Relaxed structures: Pm-3m AuZn(110) on Ibam Ba2ZnAs2(010)

6 cells of AuZn(110) on 2 of Ba2ZnAs2(010), with [001] along [001]; the film is strained by +4.2% and +3.3% in the plane and −3.7% along its normal. The learned potential PET-MAD placed the film on the substrate, for up to three pairs of terminations. DFT then relaxed up to 6 Å on each side of the interface, with the rest of the substrate held and the rest of the film rigid, and the same atoms of each slab alone.

The interface (32 As, 36 Au, 32 Ba and 52 Zn atoms), relaxed in r2SCAN+rVV10:
152
Lattice="6.543 0 0 0 13.7614 0 0 0 50.4" pbc="T T F"
Ba 3.272 1.462 6.563
Ba 6.541 5.43 6.561
Ba 3.272 8.343 6.563
Ba 6.541 12.31 6.561
As 0 2.061 7.012
As 3.267 4.833 7.012
As 0 8.942 7.012
As 3.267 11.714 7.012
Zn 1.639 3.448 8.457
Zn 4.907 3.45 8.459
Zn 1.639 10.329 8.457
Zn 4.907 10.33 8.459
As 3.272 2.05 9.843
As 0 4.838 9.845
As 3.272 8.931 9.843
As 0 11.719 9.845
Ba 0 1.338 10.3
Ba 3.27 5.554 10.302
Ba 0 8.219 10.3
Ba 3.27 12.435 10.302
Ba 3.272 2.097 13.246
Ba 0 4.784 13.246
Ba 3.272 8.978 13.246
Ba 0 11.664 13.246
As 0 1.385 13.67
As 3.272 5.495 13.67
As 0 8.266 13.67
As 3.272 12.376 13.67
Zn 1.636 0 15.115
Zn 4.907 0 15.115
Zn 1.636 6.881 15.115
Zn 4.907 6.881 15.115
As 3.272 1.385 16.561
As 0 5.495 16.561
As 3.272 8.266 16.561
As 0 12.376 16.561
Ba 0 2.097 16.984
Ba 3.272 4.784 16.984
Ba 0 8.978 16.984
Ba 3.272 11.664 16.984
Ba 3.272 1.343 19.965
Ba 0 5.537 19.965
Ba 3.272 8.224 19.965
Ba 0 12.418 19.965
As 0 2.055 20.388
As 3.272 4.826 20.388
As 0 8.936 20.388
As 3.272 11.706 20.388
Zn 1.636 3.44 21.833
Zn 4.907 3.44 21.833
Zn 1.636 10.321 21.833
Zn 4.907 10.321 21.833
As 3.272 2.055 23.279
As 0 4.826 23.279
As 3.272 8.936 23.279
As 0 11.706 23.279
Ba 0 1.343 23.702
Ba 3.272 5.537 23.702
Ba 0 8.224 23.702
Ba 3.272 12.418 23.702
Ba 3.262 2.11 26.681
Ba 6.532 4.731 26.654
Ba 3.26 9.012 26.664
Ba 6.533 11.635 26.678
As 6.532 1.364 27.117
As 3.258 5.493 27.083
As 6.529 8.252 27.088
As 3.261 12.38 27.118
Zn 1.619 6.871 28.471
Zn 4.894 6.869 28.471
Zn 1.624 13.753 28.54
Zn 4.897 13.752 28.54
As 3.261 1.468 29.894
As 6.527 5.421 29.854
As 3.256 8.294 29.874
As 6.532 12.272 29.885
Ba 6.531 1.978 30.548
Ba 3.255 4.946 30.54
Ba 3.259 11.754 30.537
Ba 6.525 8.777 30.566
Zn 6.523 5.4 32.288
Zn 3.251 8.302 32.317
Zn 3.258 1.846 32.405
Zn 6.526 11.922 32.391
Au 1.582 0.036 33.338
Au 4.905 0.02 33.34
Au 1.437 9.896 33.337
Au 5.053 9.909 33.33
Au 1.826 3.891 33.363
Au 4.667 3.913 33.374
Zn 6.506 2.133 33.741
Zn 3.236 11.722 33.713
Au 4.979 6.942 33.812
Au 1.506 6.956 33.807
Zn 6.531 5.089 35.007
Zn 3.251 8.596 35.032
Zn 3.227 5.361 35.131
Zn 6.503 8.688 35.215
Zn 6.509 0.147 35.48
Zn 3.236 13.683 35.453
Au 1.786 2.165 35.618
Au 4.68 2.162 35.61
Au 1.406 11.646 35.57
Au 5.063 11.645 35.575
Au 1.489 4.855 37.145
Au 4.987 4.857 37.112
Au 1.727 9.038 37.158
Au 4.748 9.044 37.173
Zn 6.507 7.025 37.347
Zn 3.24 6.854 37.359
Zn 3.233 11.346 37.442
Au 1.605 0.021 37.544
Au 4.866 0.024 37.544
Zn 6.503 2.551 37.457
Zn 3.24 2.888 37.583
Zn 6.51 11.043 37.588
Zn 3.236 0.106 39.519
Zn 6.507 0.106 39.519
Au 1.6 2.4 39.519
Au 4.871 2.4 39.519
Zn 3.236 4.694 39.519
Zn 6.507 4.694 39.519
Au 1.6 6.987 39.519
Au 4.871 6.987 39.519
Zn 3.236 9.281 39.519
Zn 6.507 9.281 39.519
Au 1.6 11.574 39.519
Au 4.871 11.574 39.519
Au 1.603 0.105 41.615
Au 4.874 0.105 41.615
Zn 3.232 2.397 41.646
Zn 6.503 2.397 41.646
Au 1.603 4.692 41.615
Au 4.874 4.692 41.615
Zn 3.232 6.985 41.646
Zn 6.503 6.985 41.646
Au 1.603 9.279 41.615
Au 4.874 9.279 41.615
Zn 3.232 11.572 41.646
Zn 6.503 11.572 41.646
Au 1.594 2.396 43.723
Au 4.866 2.396 43.723
Au 1.594 6.984 43.723
Au 4.866 6.984 43.723
Au 1.594 11.571 43.723
Au 4.866 11.571 43.723
Zn 3.235 0.102 43.791
Zn 6.506 0.102 43.791
Zn 3.235 4.689 43.791
Zn 6.506 4.689 43.791
Zn 3.235 9.276 43.791
Zn 6.506 9.276 43.791

The strained slab of Pm-3m AuZn(110) alone (36 Au and 36 Zn atoms), relaxed in r2SCAN+rVV10:
72
Lattice="6.543 0 0 0 13.7614 0 0 0 24" pbc="T T F"
Zn 6.51 2.142 6.617
Zn 3.175 6.306 6.738
Zn 3.317 11.735 6.726
Au 4.901 0.111 6.781
Zn 3.233 2.151 6.791
Au 1.558 4.183 6.789
Au 5.021 4.401 6.822
Zn 0.211 6.473 6.796
Au 1.9 8.551 6.79
Au 4.604 9.487 6.826
Zn 6.265 11.591 6.837
Au 1.476 13.654 6.821
Zn 6.531 9.036 8.6
Au 4.919 6.901 8.684
Au 1.593 11.176 8.697
Zn 3.247 4.401 8.825
Zn 3.232 13.641 8.836
Au 1.531 2.075 8.95
Au 4.936 2.202 8.947
Zn 6.534 4.464 8.978
Zn 3.228 9.016 9.016
Zn 6.478 13.561 8.963
Au 1.647 6.651 9.082
Au 4.796 11.405 9.11
Au 1.441 8.958 10.945
Zn 3.232 2.157 11.006
Au 1.662 4.451 11.03
Au 4.803 4.498 10.974
Zn 6.4 6.679 10.994
Zn 3.365 6.852 11.003
Au 4.987 9.107 10.969
Zn 3.092 11.182 11.03
Zn 0.066 11.367 10.99
Au 1.662 13.595 10.97
Au 4.833 13.681 11.038
Zn 6.512 2.166 11.066
Zn 3.238 0.125 13.112
Zn 6.509 0.125 13.112
Au 1.602 2.419 13.112
Au 4.873 2.419 13.112
Zn 3.238 4.712 13.112
Zn 6.509 4.712 13.112
Au 1.602 7.006 13.112
Au 4.873 7.006 13.112
Zn 3.238 9.299 13.112
Zn 6.509 9.299 13.112
Au 1.602 11.593 13.112
Au 4.873 11.593 13.112
Au 1.605 0.123 15.208
Au 4.876 0.123 15.208
Zn 3.234 2.416 15.239
Zn 6.505 2.416 15.239
Au 1.605 4.71 15.208
Au 4.876 4.71 15.208
Zn 3.234 7.003 15.239
Zn 6.505 7.003 15.239
Au 1.605 9.297 15.208
Au 4.876 9.297 15.208
Zn 3.234 11.59 15.239
Zn 6.505 11.59 15.239
Au 1.596 2.415 17.316
Au 4.868 2.415 17.316
Au 1.596 7.002 17.316
Au 4.868 7.002 17.316
Au 1.596 11.589 17.316
Au 4.868 11.589 17.316
Zn 3.237 0.12 17.384
Zn 6.508 0.12 17.384
Zn 3.237 4.707 17.384
Zn 6.508 4.707 17.384
Zn 3.237 9.294 17.384
Zn 6.508 9.294 17.384
